Relaxed surfaces of NdOsSi3 (I4mm)

Miller indices refer to the conventional cell with roughly a = 4.2 Å, c = 9.9 Å. A slab's termination, or an adsorbate's site, needn't be the most stable one. Unless it was free, the lattice is the bulk crystal's, which may come from another functional.

A (100) slab (6 Nd, 6 Os and 18 Si atoms), relaxed in r2SCAN:
30
Lattice="4.2411 0 0 0 9.9418 0 0 0 26.1227" pbc="T T F"
Si 2.121 7.539 7.722
Si 2.121 2.662 7.768
Si 0 4.104 7.789
Os 0 6.489 7.8
Nd 0 0.037 7.93
Os 2.121 1.527 9.896
Si 0 2.613 9.927
Nd 2.121 4.969 9.883
Si 0 7.504 9.863
Si 2.121 9.11 9.886
Si 2.121 2.606 11.989
Si 0 4.195 11.992
Os 0 6.529 12.012
Si 2.121 7.565 11.969
Nd 0 9.916 12.03
Os 2.121 1.558 14.11
Nd 2.121 4.945 14.093
Si 0 7.577 14.133
Si 2.121 9.166 14.131
Si 0 2.594 14.154
Si 0 4.139 16.237
Os 0 6.498 16.227
Si 2.121 7.584 16.196
Nd 0 9.94 16.24
Si 2.121 2.533 16.26
Nd 2.121 5.008 18.193
Os 2.121 1.518 18.322
Si 2.121 9.075 18.334
Si 0 2.568 18.401
Si 0 7.633 18.354

A (101) slab (4 Nd, 4 Os and 12 Si atoms), relaxed in r2SCAN with the first 8 atoms held:
20
Lattice="4.2411 0 0 -2.1205 5.4043 0 0 0 30.1004" pbc="T T F"
Si 0 2.173 12.281
Os 0 4.324 13.199
Si 2.121 5.291 13.611
Nd 2.121 2.06 14.538
Si 0 4.459 15.562
Si 0 0.509 16.182
Os 0 2.66 17.1
Si 2.121 3.627 17.512
Si 2.121 2.437 7.88
Si 0 3.79 8.359
Os 2.121 0.562 9.301
Si 0 1.545 9.732
Nd 2.121 3.757 10.72
Si 2.121 0.721 11.662
Nd 2.121 0.388 18.432
Si 0 2.725 19.456
Si 2.121 4.279 20.029
Os 0 0.976 21.028
Si 2.121 1.881 21.538
Nd 0 4.175 22.07

A (112) slab (6 Nd, 6 Os and 18 Si atoms), relaxed in r2SCAN with the first 10 atoms held:
30
Lattice="5.8054 0 0 0 5.9978 0 0 0 29.5671" pbc="T T F"
Si 0.474 0 12.896
Nd 1.143 2.999 13.299
Si 4.151 1.499 13.363
Si 4.151 4.498 13.363
Os 2.477 0 14.104
Si 4.73 2.999 15.463
Nd 5.4 0 15.867
Si 2.602 1.499 15.931
Si 2.602 4.498 15.931
Os 0.927 2.999 16.672
Si 3.483 0 7.86
Si 1.52 1.53 8.3
Nd 4.317 2.999 8.291
Si 1.52 4.468 8.3
Os 5.577 0 8.899
Si 2.071 2.999 10.288
Nd 2.664 0 10.818
Si 5.663 1.422 10.811
Si 5.663 4.576 10.811
Os 4.056 2.999 11.53
Si 3.21 0 18.001
Nd 3.806 2.999 18.434
Si 1.075 1.494 18.496
Si 1.075 4.504 18.496
Os 5.19 0 19.269
Si 1.608 2.999 20.747
Nd 2.453 0 20.875
Si 5.323 1.667 20.902
Si 5.323 4.331 20.902
Os 3.655 2.999 21.741

A (001) slab (6 Nd, 6 Os and 18 Si atoms), relaxed in r2SCAN with the first 10 atoms held:
30
Lattice="4.2411 0 0 0 8.4821 0 0 0 28.8518" pbc="T T F"
Si 2.121 2.121 12.731
Si 2.121 6.362 12.731
Nd 0 0 13.513
Nd 0 4.241 13.513
Os 2.121 2.121 15.07
Os 2.121 6.362 15.07
Si 2.121 0 16.121
Si 0 2.121 16.121
Si 2.121 4.241 16.121
Si 0 6.362 16.121
Si 0 4.246 7.758
Si 0 8.478 7.758
Nd 2.119 2.121 8.461
Nd 2.121 6.362 8.45
Os 0.001 0.002 10.082
Os 0.001 4.239 10.082
Si 4.24 2.121 11.156
Si 2.122 4.257 11.153
Si 0.001 6.362 11.151
Si 2.122 8.466 11.153
Si 4.238 4.256 17.771
Si 4.238 8.467 17.771
Nd 2.133 2.121 18.329
Nd 2.116 6.362 18.418
Os 4.225 0.007 20.151
Os 4.225 4.234 20.151
Si 0.006 6.362 20.779
Si 2.14 0.494 20.878
Si 2.14 3.747 20.878
Si 0.482 2.121 21.032

A (213) slab (7 Nd, 7 Os and 21 Si atoms), relaxed in r2SCAN with the first 13 atoms held:
35
Lattice="5.8054 0 0 1.5491 9.3559 0 0 0 26.6081" pbc="T T F"
Si 5.7 0.017 11.09
Si 5.7 2.901 11.913
Os 4.026 1.256 12.214
Nd 2.692 4.36 12.264
Si 5.7 5.785 12.736
Si 2.023 7.355 12.698
Si 5.7 8.669 13.559
Nd 1.143 0.772 13.91
Os 4.026 7.023 13.86
Si 6.279 3.766 14.344
Si 4.151 2.196 14.382
Si 4.151 5.08 15.205
Os 2.477 3.435 15.506
Si 4.988 8.708 7.945
Si 3.047 7.257 7.97
Si 1.458 0.822 8.731
Os 7.099 8.523 8.921
Nd 4.253 2.175 9.062
Si 3.601 5.27 9.328
Si 1.479 3.525 9.459
Si 1.41 6.528 10.223
Os 5.586 4.82 10.519
Nd 4.251 7.941 10.776
Si 2.041 1.602 11.038
Nd 1.098 6.566 15.574
Si 4.762 0.215 15.96
Si 4.124 8.003 16.005
Si 2.622 1.424 16.779
Nd 5.518 3.001 17.112
Os 2.467 9.225 17.154
Si 2.61 4.556 17.556
Si 4.675 5.862 17.826
Si 2.601 7.274 18.392
Nd 5.536 8.571 18.582
Os 0.968 5.653 18.717
